Relaxed structures from a DFT study of B on Si's site at the C core of the basal 90° Shockley partial in SiC (P63mc)

They can include metastable forms and reference structures, such as a clean host or a free molecule. Learned potentials proposed many of the starting structures, and made any amorphous part.

The defect in the dipole's cell (BC448Si447, charge -1), relaxed in r2SCAN:
896
Lattice="19.5527 -20.1928 -1.5565 17.7566 20.1928 1.5522 0 0 12.3107" pbc="T T T"
Si 8.973 -2.343 -0.164
C 8.889 -5.503 -0.061
C 17.581 -17.965 -0.015
Si 19.374 -17.343 -0.011
C 19.457 -15.449 -0.012
Si 15.94 -14.795 -0.012
Si 21.247 -14.825 -0.013
C 15.97 -12.905 -0.012
C 21.284 -12.922 -0.014
Si 14.206 -12.274 -0.012
Si 19.514 -12.288 -0.012
Si 24.857 -12.315 -0.02
C 14.204 -10.401 -0.012
C 19.521 -10.396 -0.012
C 24.866 -10.4 -0.014
Si 12.428 -9.788 -0.014
Si 17.742 -9.764 -0.011
Si 23.085 -9.757 -0.012
Si 28.434 -9.764 -0.016
C 12.41 -7.916 -0.018
C 17.719 -7.872 -0.01
C 23.076 -7.845 -0.009
C 28.442 -7.832 -0.009
Si 8.883 -7.348 -0.035
Si 14.167 -7.277 -0.011
Si 19.488 -7.24 -0.009
Si 24.858 -7.199 -0.008
Si 30.235 -7.207 -0.017
C 14.125 -5.401 -0.007
C 19.434 -5.35 -0.007
C 24.828 -5.286 -0.003
C 30.261 -5.288 -0.021
Si 10.64 -4.876 -0.016
Si 5.414 -4.806 -0.02
Si 15.867 -4.743 -0.005
Si 21.198 -4.706 -0.008
Si 32.083 -4.69 -0.012
Si 26.618 -4.619 0.031
C 10.645 -3.051 -0.003
C 5.495 -2.923 -0.018
C 15.764 -2.854 0.003
C 21.082 -2.811 -0.011
C 32.165 -2.783 -0.017
Si 3.797 -2.236 0.009
Si 13.972 -2.243 0.007
Si 19.26 -2.197 -0.005
Si 24.639 -2.116 0.012
Si 30.377 -2.108 -0.029
C 13.752 -0.36 0.035
C 19.05 -0.312 -0.002
C 36.015 -0.303 -0.007
C 26.563 -2.684 0.091
C 4.059 -0.346 0.068
Si 5.95 0.24 0.127
Si 11.924 0.237 0.096
Si 27.168 0.537 0.371
B 9.439 0.153 1.26
C 8.075 -3.028 1.366
Si 25.077 0.534 1.404
C 8.988 2.001 1.412
C 20.235 -17.98 1.531
C 22.122 -15.467 1.528
C 16.807 -15.432 1.526
Si 23.926 -14.856 1.52
Si 18.587 -14.809 1.526
C 13.326 -12.882 1.528
C 18.624 -12.912 1.526
C 23.955 -12.941 1.521
Si 16.857 -12.28 1.526
Si 22.181 -12.297 1.525
C 11.549 -10.41 1.526
C 16.859 -10.397 1.527
C 22.191 -10.395 1.527
C 27.54 -10.41 1.522
Si 9.772 -9.805 1.524
Si 15.083 -9.774 1.527
Si 20.409 -9.762 1.528
Si 25.762 -9.757 1.525
C 9.764 -7.943 1.511
C 15.061 -7.891 1.526
C 20.39 -7.862 1.53
C 25.762 -7.832 1.529
Si 11.527 -7.32 1.526
Si 16.821 -7.254 1.529
Si 22.166 -7.226 1.53
Si 27.549 -7.189 1.534
C 6.259 -5.456 1.515
C 11.506 -5.463 1.529
C 16.769 -5.369 1.532
C 22.117 -5.331 1.531
C 27.557 -5.268 1.547
Si 8.032 -4.868 1.459
Si 13.232 -4.775 1.53
Si 18.522 -4.724 1.532
Si 23.89 -4.676 1.534
Si 29.385 -4.656 1.532
C 2.892 -2.871 1.539
C 13.152 -2.885 1.543
C 18.407 -2.832 1.535
C 23.773 -2.782 1.536
C 29.455 -2.759 1.533
Si 6.388 -2.342 1.525
Si 11.371 -2.273 1.527
Si 16.601 -2.214 1.542
Si 21.934 -2.175 1.533
Si 33.12 -2.173 1.526
C 1.349 -0.317 1.549
C 21.689 -0.292 1.531
C 33.363 -0.28 1.5
Si 19.887 0.328 1.541
Si 35.166 0.336 1.523
Si 29.927 0.394 1.524
C 3.357 2.194 1.549
C 19.723 2.221 1.542
Si 10.721 2.709 1.513
Si 5.194 2.79 1.542
Si 16.146 2.82 1.547
Si 21.466 2.865 1.54
Si 31.859 2.894 1.543
C 10.685 4.643 1.532
C 5.252 4.694 1.534
C 16.066 4.713 1.543
C 21.395 4.749 1.545
C 31.922 4.78 1.542
Si 7.065 5.295 1.508
Si 12.46 5.304 1.54
Si 17.835 5.354 1.543
Si 28.426 5.458 1.548
C 7.079 7.225 1.527
C 12.443 7.223 1.541
C 17.798 7.251 1.543
C 23.118 7.283 1.547
C 28.426 7.322 1.542
Si 10.654 7.849 1.538
Si 16.012 7.869 1.543
Si 21.341 7.888 1.544
Si 26.651 7.917 1.548
C 10.658 9.771 1.542
C 16.007 9.765 1.544
C 21.329 9.765 1.542
C 26.644 9.776 1.538
Si 14.229 10.401 1.544
Si 19.559 10.397 1.543
Si 24.868 10.385 1.54
C 14.253 12.309 1.546
C 19.573 12.287 1.544
C 24.866 12.251 1.535
Si 16.042 12.93 1.546
Si 21.35 12.901 1.541
C 16.098 14.824 1.548
C 21.392 14.782 1.542
Si 17.895 15.45 1.548
Si 27.661 -2.093 1.607
C 11.044 -0.389 1.596
C 16.381 -0.329 1.559
Si 3.162 0.301 1.564
Si 14.549 0.285 1.582
C 14.379 2.18 1.552
C 30.084 2.288 1.558
C 24.91 2.386 1.552
Si 26.662 2.991 1.602
C 26.665 4.846 1.574
Si 23.145 5.404 1.551
C 18.008 17.346 1.553
Si 16.261 17.995 1.551
C 6.785 -0.508 1.738
C 28.156 -0.239 1.737
C 8.359 -0.467 2.371
Si 8.822 -2.32 2.886
Si 7.971 2.687 2.945
Si 8.883 -7.336 3.045
C 8.88 -5.48 3.019
Si 10.617 -4.823 3.048
Si 24.68 -2.12 3.044
C 24.408 -0.237 3.001
C 30.821 -0.249 3.014
Si 22.55 0.36 3.049
C 7.96 4.631 3.023
C 17.577 -17.964 3.064
Si 19.371 -17.342 3.067
C 19.454 -15.448 3.066
Si 15.951 -14.781 3.066
Si 21.245 -14.824 3.064
C 15.977 -12.897 3.066
C 21.283 -12.921 3.064
Si 14.209 -12.276 3.068
Si 19.512 -12.288 3.065
Si 24.858 -12.316 3.057
C 14.206 -10.404 3.066
C 19.52 -10.396 3.067
C 24.868 -10.401 3.063
Si 12.431 -9.792 3.064
Si 17.741 -9.766 3.067
Si 23.086 -9.758 3.065
Si 28.433 -9.763 3.064
C 12.417 -7.925 3.059
C 17.718 -7.873 3.068
C 23.076 -7.846 3.068
C 28.442 -7.831 3.074
Si 14.17 -7.279 3.063
Si 19.487 -7.241 3.069
Si 24.859 -7.201 3.068
Si 30.235 -7.207 3.075
C 14.129 -5.403 3.063
C 19.432 -5.352 3.071
C 24.831 -5.289 3.069
C 30.263 -5.289 3.084
Si 5.414 -4.812 3.062
Si 15.868 -4.742 3.071
Si 21.196 -4.708 3.07
Si 32.089 -4.697 3.074
Si 26.621 -4.621 3.076
C 5.501 -2.937 3.068
C 10.577 -2.936 3.058
C 15.764 -2.851 3.078
C 21.076 -2.816 3.071
C 32.184 -2.802 3.078
C 26.571 -2.688 3.078
Si 3.794 -2.245 3.077
Si 13.967 -2.242 3.083
Si 19.257 -2.198 3.074
Si 30.414 -2.112 3.069
C 3.988 -0.35 3.102
C 13.678 -0.364 3.136
C 19.04 -0.314 3.073
C 36.004 -0.302 3.074
Si 5.795 0.237 3.127
Si 0.51 0.321 3.091
Si 17.237 0.311 3.085
Si 32.566 0.361 3.051
C 6.077 2.129 3.064
C 11.661 2.12 3.089
C 17.068 2.205 3.083
C 22.353 2.247 3.082
C 32.712 2.255 3.076
C 27.527 2.376 3.149
Si 2.494 2.828 3.09
Si 13.442 2.778 3.089
Si 18.82 2.843 3.079
Si 24.069 2.929 3.101
Si 34.488 2.871 3.075
Si 29.277 2.999 3.093
C 13.376 4.68 3.081
C 18.74 4.73 3.081
C 24.03 4.801 3.101
C 29.3 4.851 3.082
Si 9.761 5.268 3.06
Si 15.153 5.333 3.082
Si 20.498 5.374 3.083
Si 25.782 5.445 3.107
Si 31.071 5.437 3.081
C 9.759 7.205 3.075
C 15.122 7.238 3.082
C 20.463 7.262 3.083
C 25.77 7.311 3.091
Si 7.98 7.857 3.068
Si 13.331 7.857 3.081
Si 18.682 7.878 3.082
Si 23.994 7.905 3.086
Si 29.31 7.92 3.082
C 13.332 9.767 3.083
C 18.673 9.765 3.082
C 23.984 9.77 3.08
Si 11.553 10.417 3.081
Si 16.899 10.399 3.082
Si 22.212 10.392 3.081
C 11.569 12.343 3.085
C 16.92 12.298 3.084
C 22.218 12.271 3.079
Si 18.702 12.919 3.083
Si 23.992 12.872 3.073
Si 13.368 12.95 3.084
C 18.756 14.808 3.086
C 13.413 14.852 3.085
Si 20.543 15.429 3.083
Si 15.225 15.467 3.086
C 15.331 17.366 3.087
Si 18.917 17.98 3.093
Si 11.777 0.221 3.171
Si 27.876 0.564 3.444
Si 8.372 0.213 4.242
C 8.066 -2.997 4.485
Si 29.971 0.54 4.472
C 8.807 2.084 4.504
C 20.234 -17.978 4.605
C 22.122 -15.465 4.602
C 16.805 -15.434 4.605
Si 23.925 -14.853 4.594
Si 18.586 -14.81 4.606
C 13.323 -12.889 4.607
C 18.623 -12.913 4.605
C 23.955 -12.94 4.596
Si 16.857 -12.28 4.606
Si 22.181 -12.297 4.601
C 11.55 -10.41 4.603
C 16.859 -10.397 4.606
C 22.191 -10.395 4.604
C 27.539 -10.411 4.599
Si 9.773 -9.806 4.599
Si 15.083 -9.772 4.605
Si 20.409 -9.761 4.605
Si 25.761 -9.756 4.603
C 9.765 -7.945 4.584
C 15.06 -7.889 4.604
C 20.392 -7.86 4.607
C 25.761 -7.83 4.608
Si 11.527 -7.319 4.59
Si 16.821 -7.254 4.606
Si 22.169 -7.223 4.607
Si 27.544 -7.18 4.613
C 6.261 -5.458 4.595
C 11.506 -5.457 4.583
C 16.769 -5.37 4.609
C 22.124 -5.325 4.609
C 27.534 -5.244 4.625
Si 8.025 -4.856 4.551
Si 13.244 -4.793 4.604
Si 18.522 -4.725 4.61
Si 23.902 -4.669 4.607
Si 29.339 -4.605 4.609
C 2.896 -2.864 4.618
C 13.18 -2.916 4.615
C 18.407 -2.833 4.613
C 23.807 -2.766 4.599
C 29.338 -2.63 4.605
Si 11.412 -2.359 4.625
Si 6.388 -2.293 4.6
Si 16.603 -2.215 4.617
Si 21.946 -2.173 4.603
Si 33.131 -2.174 4.608
C 1.368 -0.317 4.637
C 16.396 -0.33 4.623
C 21.689 -0.293 4.58
C 33.363 -0.282 4.606
Si 14.579 0.287 4.636
Si 19.885 0.328 4.602
Si 35.163 0.337 4.616
Si 25.116 0.387 4.6
C 3.373 2.188 4.631
C 14.395 2.181 4.623
C 19.718 2.22 4.617
C 24.957 2.285 4.633
C 30.142 2.39 4.621
Si 10.683 2.682 4.596
Si 5.214 2.776 4.62
Si 16.155 2.823 4.621
Si 21.459 2.865 4.618
Si 31.893 2.937 4.617
C 10.657 4.621 4.611
C 5.26 4.685 4.613
C 16.071 4.714 4.62
C 21.392 4.751 4.621
C 26.662 4.833 4.649
C 31.941 4.809 4.618
Si 7.071 5.284 4.582
Si 12.45 5.293 4.616
Si 17.838 5.356 4.62
Si 23.139 5.417 4.627
Si 28.426 5.448 4.631
C 7.082 7.218 4.603
C 12.436 7.216 4.618
C 17.799 7.252 4.621
C 23.114 7.29 4.624
C 28.426 7.315 4.623
Si 10.652 7.851 4.614
Si 16.013 7.869 4.62
Si 21.339 7.891 4.622
Si 26.651 7.915 4.626
C 10.658 9.772 4.619
C 16.008 9.766 4.621
C 21.328 9.767 4.62
C 26.644 9.774 4.616
Si 14.23 10.403 4.62
Si 19.558 10.397 4.621
Si 24.869 10.387 4.617
C 14.252 12.312 4.622
C 19.573 12.287 4.622
C 24.868 12.255 4.611
Si 16.042 12.93 4.623
Si 21.349 12.901 4.619
C 16.098 14.825 4.624
C 21.392 14.78 4.62
Si 17.895 15.452 4.625
C 18.007 17.35 4.631
Si 16.257 17.995 4.628
Si 27.379 -2.065 4.674
C 6.619 -0.402 4.668
Si 3.195 0.297 4.659
Si 26.668 2.973 4.676
C 11.021 -0.532 4.841
C 26.893 -0.233 4.799
C 9.483 -0.551 5.508
Si 8.975 -2.379 5.966
C 17.582 -17.965 6.14
Si 19.375 -17.343 6.144
C 19.457 -15.449 6.144
Si 15.94 -14.795 6.143
Si 21.248 -14.826 6.143
C 15.97 -12.904 6.144
C 21.285 -12.922 6.141
Si 14.206 -12.273 6.143
Si 19.514 -12.288 6.143
Si 24.856 -12.313 6.135
C 14.204 -10.401 6.143
C 19.521 -10.396 6.144
C 24.866 -10.399 6.141
Si 12.428 -9.788 6.142
Si 17.742 -9.764 6.144
Si 23.085 -9.757 6.143
Si 28.433 -9.764 6.14
C 12.41 -7.916 6.137
C 17.719 -7.872 6.145
C 23.075 -7.845 6.146
C 28.442 -7.832 6.147
Si 8.883 -7.348 6.119
Si 14.169 -7.279 6.144
Si 19.488 -7.24 6.146
Si 24.858 -7.199 6.147
Si 30.235 -7.207 6.138
C 8.889 -5.5 6.091
C 14.128 -5.404 6.147
C 19.434 -5.35 6.148
C 30.261 -5.288 6.134
Si 10.643 -4.882 6.136
Si 5.415 -4.807 6.132
Si 15.87 -4.746 6.15
Si 21.198 -4.706 6.147
Si 32.083 -4.69 6.143
C 10.653 -3.053 6.147
C 5.498 -2.923 6.133
C 21.082 -2.811 6.145
C 32.165 -2.783 6.138
Si 30.376 -2.108 6.126
C 24.231 -0.261 6.104
C 36.016 -0.303 6.147
C 30.644 -0.216 6.079
Si 22.485 0.35 6.13
Si 32.499 0.371 6.124
C 11.689 2.123 6.144
Si 7.963 2.717 6.085
C 7.961 4.644 6.125
Si 9.761 5.279 6.144
Si 7.979 7.858 6.146
C 24.828 -5.286 6.152
Si 26.618 -4.619 6.186
C 15.771 -2.856 6.157
C 26.563 -2.684 6.247
Si 13.983 -2.251 6.16
Si 3.799 -2.236 6.162
Si 19.26 -2.197 6.15
Si 24.639 -2.116 6.168
C 13.781 -0.365 6.184
C 4.068 -0.345 6.219
C 19.05 -0.312 6.153
Si 11.985 0.23 6.228
Si 0.507 0.322 6.164
Si 17.231 0.311 6.166
C 6.106 2.139 6.179
C 17.065 2.204 6.163
C 22.344 2.246 6.152
C 32.7 2.257 6.154
C 27.514 2.353 6.227
Si 2.492 2.831 6.163
Si 13.461 2.793 6.154
Si 18.821 2.84 6.159
Si 24.063 2.934 6.155
Si 29.268 2.947 6.175
Si 34.484 2.868 6.157
C 13.382 4.689 6.157
C 18.74 4.729 6.16
C 24.027 4.802 6.159
C 29.293 4.819 6.168
Si 15.158 5.337 6.157
Si 20.499 5.372 6.161
Si 25.782 5.443 6.181
Si 31.064 5.426 6.159
C 9.76 7.211 6.152
C 15.124 7.24 6.158
C 20.463 7.262 6.161
C 25.769 7.309 6.167
Si 13.333 7.858 6.156
Si 18.682 7.878 6.16
Si 23.993 7.904 6.163
Si 29.31 7.921 6.159
C 13.334 9.765 6.158
C 18.673 9.765 6.16
C 23.984 9.77 6.157
Si 11.555 10.413 6.158
Si 16.899 10.399 6.16
Si 22.212 10.392 6.158
C 11.575 12.332 6.163
C 16.92 12.298 6.161
C 22.219 12.271 6.157
Si 13.37 12.948 6.164
Si 18.702 12.92 6.161
Si 23.994 12.871 6.151
C 13.419 14.848 6.167
C 18.756 14.81 6.163
Si 20.544 15.432 6.161
Si 15.228 15.466 6.165
C 15.337 17.364 6.168
Si 18.92 17.981 6.172
Si 5.956 0.241 6.264
Si 27.168 0.537 6.527
Si 9.403 0.203 7.359
C 8.076 -3.025 7.519
Si 8.032 -4.871 7.613
Si 25.076 0.534 7.559
C 8.968 2.095 7.57
C 20.235 -17.98 7.686
C 22.123 -15.467 7.683
C 16.807 -15.432 7.681
Si 23.926 -14.855 7.677
Si 18.587 -14.809 7.681
C 13.326 -12.882 7.683
C 18.624 -12.912 7.681
C 23.955 -12.941 7.676
Si 16.857 -12.281 7.681
Si 22.181 -12.297 7.68
C 11.549 -10.41 7.682
C 16.859 -10.397 7.682
C 22.191 -10.395 7.682
C 27.54 -10.41 7.678
Si 9.772 -9.804 7.679
Si 15.083 -9.774 7.682
Si 20.409 -9.762 7.683
Si 25.761 -9.757 7.68
C 9.764 -7.941 7.667
C 15.061 -7.892 7.682
C 20.39 -7.862 7.685
C 25.762 -7.833 7.685
Si 11.528 -7.321 7.682
Si 16.822 -7.254 7.685
Si 22.166 -7.226 7.685
Si 27.549 -7.189 7.69
C 6.259 -5.455 7.67
C 11.507 -5.462 7.685
C 16.77 -5.37 7.688
C 22.117 -5.331 7.687
C 27.557 -5.268 7.702
Si 13.238 -4.783 7.686
Si 18.523 -4.725 7.688
Si 23.89 -4.676 7.689
Si 29.385 -4.656 7.688
C 2.894 -2.87 7.694
C 13.165 -2.894 7.698
C 18.408 -2.832 7.691
C 23.773 -2.781 7.691
C 29.455 -2.759 7.688
Si 6.38 -2.354 7.681
Si 11.392 -2.306 7.684
Si 16.603 -2.215 7.699
Si 21.934 -2.175 7.689
Si 33.12 -2.173 7.681
C 1.352 -0.316 7.702
C 16.386 -0.33 7.715
C 21.688 -0.293 7.686
C 33.363 -0.28 7.655
Si 3.164 0.302 7.718
Si 14.56 0.285 7.742
Si 19.886 0.328 7.697
Si 35.166 0.336 7.678
Si 29.927 0.394 7.679
C 3.358 2.194 7.703
C 14.38 2.179 7.707
C 19.723 2.221 7.698
C 30.084 2.288 7.713
C 24.91 2.386 7.707
Si 5.191 2.792 7.697
Si 10.752 2.754 7.673
Si 16.149 2.821 7.702
Si 21.466 2.865 7.696
Si 31.859 2.894 7.698
C 5.252 4.695 7.689
C 10.688 4.66 7.687
C 16.067 4.713 7.698
C 21.395 4.749 7.701
C 26.665 4.846 7.729
C 31.922 4.78 7.698
Si 7.061 5.302 7.664
Si 12.468 5.314 7.695
Si 17.836 5.355 7.698
Si 23.145 5.404 7.706
Si 28.426 5.459 7.703
C 7.079 7.228 7.682
C 12.444 7.227 7.696
C 17.798 7.251 7.699
C 23.118 7.283 7.702
C 28.426 7.322 7.698
Si 10.654 7.851 7.693
Si 16.012 7.869 7.698
Si 21.341 7.888 7.7
Si 26.651 7.917 7.703
C 10.658 9.772 7.697
C 16.008 9.765 7.699
C 21.329 9.766 7.697
C 26.644 9.777 7.694
Si 14.23 10.401 7.699
Si 19.559 10.397 7.698
Si 24.868 10.386 7.695
C 14.253 12.309 7.702
C 19.574 12.288 7.699
C 24.866 12.252 7.69
Si 16.042 12.93 7.701
Si 21.35 12.901 7.696
C 16.098 14.824 7.703
C 21.393 14.782 7.697
Si 17.896 15.451 7.703
C 18.009 17.347 7.708
Si 16.261 17.995 7.706
Si 27.661 -2.093 7.763
C 11.154 -0.418 7.751
Si 26.662 2.991 7.758
C 6.755 -0.52 7.912
C 28.156 -0.239 7.892
C 8.289 -0.526 8.643
Si 8.81 -2.351 9.068
Si 7.949 2.71 9.133
C 17.577 -17.964 9.22
Si 19.371 -17.342 9.223
C 19.454 -15.448 9.221
Si 15.951 -14.781 9.221
Si 21.245 -14.824 9.22
C 15.977 -12.897 9.222
C 21.283 -12.921 9.219
Si 14.209 -12.276 9.223
Si 19.513 -12.288 9.221
Si 24.859 -12.317 9.214
C 14.206 -10.403 9.222
C 19.52 -10.396 9.222
C 24.868 -10.401 9.219
Si 12.431 -9.792 9.22
Si 17.741 -9.766 9.222
Si 23.086 -9.758 9.221
Si 28.433 -9.763 9.22
C 12.416 -7.925 9.216
C 17.718 -7.873 9.224
C 23.076 -7.846 9.223
C 28.442 -7.831 9.229
Si 8.883 -7.334 9.202
Si 14.17 -7.28 9.22
Si 19.487 -7.241 9.224
Si 24.859 -7.201 9.224
Si 30.235 -7.207 9.231
C 8.878 -5.476 9.177
C 14.13 -5.404 9.222
C 19.432 -5.352 9.227
C 24.831 -5.289 9.225
C 30.263 -5.289 9.239
Si 5.414 -4.814 9.22
Si 10.617 -4.825 9.207
Si 15.869 -4.743 9.227
Si 21.196 -4.708 9.226
Si 32.089 -4.697 9.229
Si 26.621 -4.621 9.231
C 5.501 -2.938 9.227
C 10.575 -2.935 9.214
C 15.765 -2.852 9.235
C 21.076 -2.816 9.227
C 32.184 -2.802 9.233
C 26.571 -2.688 9.234
Si 3.792 -2.245 9.234
Si 13.97 -2.244 9.245
Si 19.257 -2.198 9.231
Si 24.68 -2.12 9.2
Si 30.414 -2.112 9.225
C 19.04 -0.315 9.23
C 36.005 -0.302 9.228
C 24.407 -0.237 9.157
C 30.821 -0.249 9.169
Si 0.511 0.321 9.246
Si 17.236 0.311 9.245
Si 22.55 0.36 9.205
Si 32.566 0.361 9.206
C 6.073 2.132 9.221
C 11.66 2.122 9.245
C 17.068 2.205 9.239
C 22.353 2.247 9.237
C 32.712 2.255 9.231
Si 2.495 2.828 9.246
Si 13.447 2.78 9.248
Si 18.821 2.843 9.235
Si 34.488 2.871 9.23
Si 29.277 2.999 9.248
C 7.957 4.638 9.182
C 13.376 4.681 9.237
C 18.74 4.73 9.237
C 29.3 4.851 9.238
Si 9.76 5.274 9.223
Si 15.154 5.334 9.239
Si 20.498 5.374 9.238
Si 31.071 5.437 9.237
C 9.759 7.207 9.23
C 15.122 7.239 9.237
C 20.463 7.263 9.238
C 25.769 7.311 9.246
Si 7.979 7.857 9.226
Si 13.332 7.859 9.238
Si 18.682 7.878 9.237
Si 23.994 7.905 9.241
Si 29.31 7.92 9.237
C 13.332 9.767 9.238
C 18.673 9.766 9.237
C 23.984 9.77 9.235
Si 11.553 10.417 9.237
Si 16.899 10.399 9.238
Si 22.212 10.392 9.236
C 11.569 12.343 9.24
C 16.92 12.298 9.239
C 22.218 12.271 9.235
Si 18.702 12.919 9.239
Si 23.992 12.872 9.228
Si 13.368 12.95 9.239
C 18.757 14.808 9.241
C 13.413 14.852 9.24
Si 20.544 15.43 9.238
Si 15.225 15.467 9.242
C 15.331 17.366 9.242
Si 18.918 17.98 9.247
C 13.69 -0.364 9.299
C 3.979 -0.349 9.261
Si 5.779 0.241 9.301
C 27.527 2.377 9.304
Si 24.069 2.929 9.257
C 24.03 4.801 9.256
Si 25.782 5.445 9.262
Si 11.802 0.22 9.358
Si 27.876 0.564 9.599
Si 8.36 0.208 10.499
Si 29.971 0.54 10.627
C 9.765 -7.944 10.74
Si 11.526 -7.317 10.746
C 11.504 -5.456 10.74
Si 8.025 -4.855 10.716
C 8.064 -2.998 10.661
C 21.69 -0.293 10.736
C 8.803 2.079 10.66
C 20.233 -17.978 10.761
C 22.121 -15.465 10.757
C 16.805 -15.434 10.76
Si 23.925 -14.854 10.752
Si 18.586 -14.81 10.761
C 13.323 -12.889 10.762
C 18.623 -12.913 10.76
C 23.955 -12.94 10.752
Si 16.857 -12.28 10.761
Si 22.181 -12.297 10.757
C 11.549 -10.41 10.759
C 16.859 -10.397 10.762
C 22.191 -10.395 10.759
C 27.539 -10.412 10.755
Si 9.773 -9.806 10.754
Si 15.083 -9.772 10.761
Si 20.41 -9.761 10.761
Si 25.762 -9.757 10.758
C 15.06 -7.889 10.761
C 20.392 -7.86 10.763
C 25.761 -7.831 10.763
Si 16.821 -7.253 10.763
Si 22.169 -7.223 10.762
Si 27.544 -7.18 10.768
C 6.26 -5.459 10.753
C 16.768 -5.369 10.766
C 22.124 -5.325 10.764
C 27.534 -5.244 10.781
Si 13.241 -4.79 10.761
Si 18.521 -4.724 10.766
Si 23.902 -4.669 10.762
Si 29.339 -4.605 10.764
C 2.895 -2.865 10.774
C 13.172 -2.913 10.771
C 18.406 -2.832 10.77
C 23.807 -2.766 10.754
C 29.338 -2.63 10.76
Si 6.383 -2.293 10.765
Si 11.399 -2.349 10.791
Si 16.602 -2.214 10.775
Si 21.946 -2.173 10.759
Si 33.131 -2.174 10.763
Si 27.379 -2.064 10.829
C 6.593 -0.4 10.84
C 1.364 -0.317 10.793
C 16.393 -0.33 10.783
C 33.363 -0.282 10.761
Si 3.189 0.296 10.82
Si 14.573 0.287 10.806
Si 19.886 0.328 10.758
Si 35.164 0.337 10.771
Si 25.117 0.387 10.755
C 3.372 2.188 10.788
C 14.395 2.182 10.781
C 19.718 2.22 10.773
C 24.957 2.285 10.788
C 30.142 2.39 10.776
Si 10.68 2.679 10.763
Si 5.213 2.777 10.786
Si 16.155 2.823 10.778
Si 21.459 2.865 10.773
Si 31.893 2.937 10.772
Si 26.668 2.973 10.831
C 10.655 4.619 10.766
C 5.259 4.684 10.771
C 16.071 4.714 10.776
C 21.392 4.751 10.777
C 26.662 4.833 10.804
C 31.941 4.809 10.774
Si 7.072 5.279 10.75
Si 12.449 5.292 10.774
Si 17.837 5.356 10.776
Si 23.139 5.417 10.783
Si 28.426 5.448 10.786
C 7.083 7.216 10.761
C 12.436 7.215 10.773
C 17.799 7.252 10.776
C 23.114 7.29 10.779
C 28.426 7.316 10.778
Si 10.652 7.85 10.772
Si 16.013 7.869 10.776
Si 21.339 7.891 10.777
Si 26.651 7.916 10.782
C 10.658 9.772 10.774
C 16.008 9.766 10.776
C 21.328 9.767 10.775
C 26.644 9.775 10.771
Si 14.23 10.403 10.776
Si 19.558 10.397 10.776
Si 24.869 10.387 10.772
C 14.252 12.312 10.778
C 19.573 12.287 10.777
C 24.867 12.256 10.767
Si 16.042 12.931 10.778
Si 21.349 12.9 10.775
C 16.098 14.825 10.78
C 21.392 14.78 10.776
Si 17.896 15.452 10.78
C 18.008 17.35 10.785
Si 16.258 17.995 10.783
C 10.997 -0.527 11.003
C 26.893 -0.233 10.954
C 9.453 -0.53 11.773
C 30.644 -0.216 12.234
C 24.231 -0.261 12.259
Si 0.506 0.322 12.32
Si 17.231 0.311 12.323
Si 22.486 0.35 12.285
Si 32.499 0.371 12.279
C 6.104 2.135 12.337
C 11.689 2.127 12.297
C 17.065 2.204 12.319
C 22.344 2.246 12.308
C 32.7 2.257 12.31
Si 7.983 2.675 12.274
Si 2.491 2.831 12.32
Si 13.454 2.79 12.311
Si 18.82 2.84 12.315
Si 24.064 2.934 12.31
Si 29.268 2.947 12.331
Si 34.484 2.867 12.312
C 7.964 4.626 12.287
C 13.381 4.688 12.312
C 18.74 4.729 12.315
C 24.027 4.802 12.314
C 29.293 4.819 12.324
Si 9.76 5.269 12.306
Si 15.155 5.336 12.313
Si 20.499 5.372 12.316
Si 25.782 5.443 12.336
Si 31.064 5.426 12.315
C 9.76 7.206 12.308
C 15.124 7.24 12.314
C 20.463 7.262 12.316
C 25.769 7.309 12.323
Si 7.98 7.856 12.303
Si 13.332 7.856 12.312
Si 18.682 7.878 12.316
Si 23.993 7.904 12.318
Si 29.31 7.921 12.315
C 13.334 9.764 12.314
C 18.673 9.765 12.315
C 23.984 9.77 12.312
Si 11.555 10.412 12.314
Si 16.899 10.399 12.316
Si 22.212 10.392 12.314
C 11.575 12.332 12.318
C 16.92 12.298 12.317
C 22.219 12.271 12.312
Si 13.37 12.948 12.319
Si 18.702 12.92 12.316
Si 23.993 12.871 12.308
C 13.419 14.848 12.322
C 18.756 14.809 12.318
Si 20.544 15.432 12.317
Si 15.228 15.466 12.32
C 15.337 17.364 12.323
Si 18.919 17.981 12.328
C 27.514 2.353 12.383
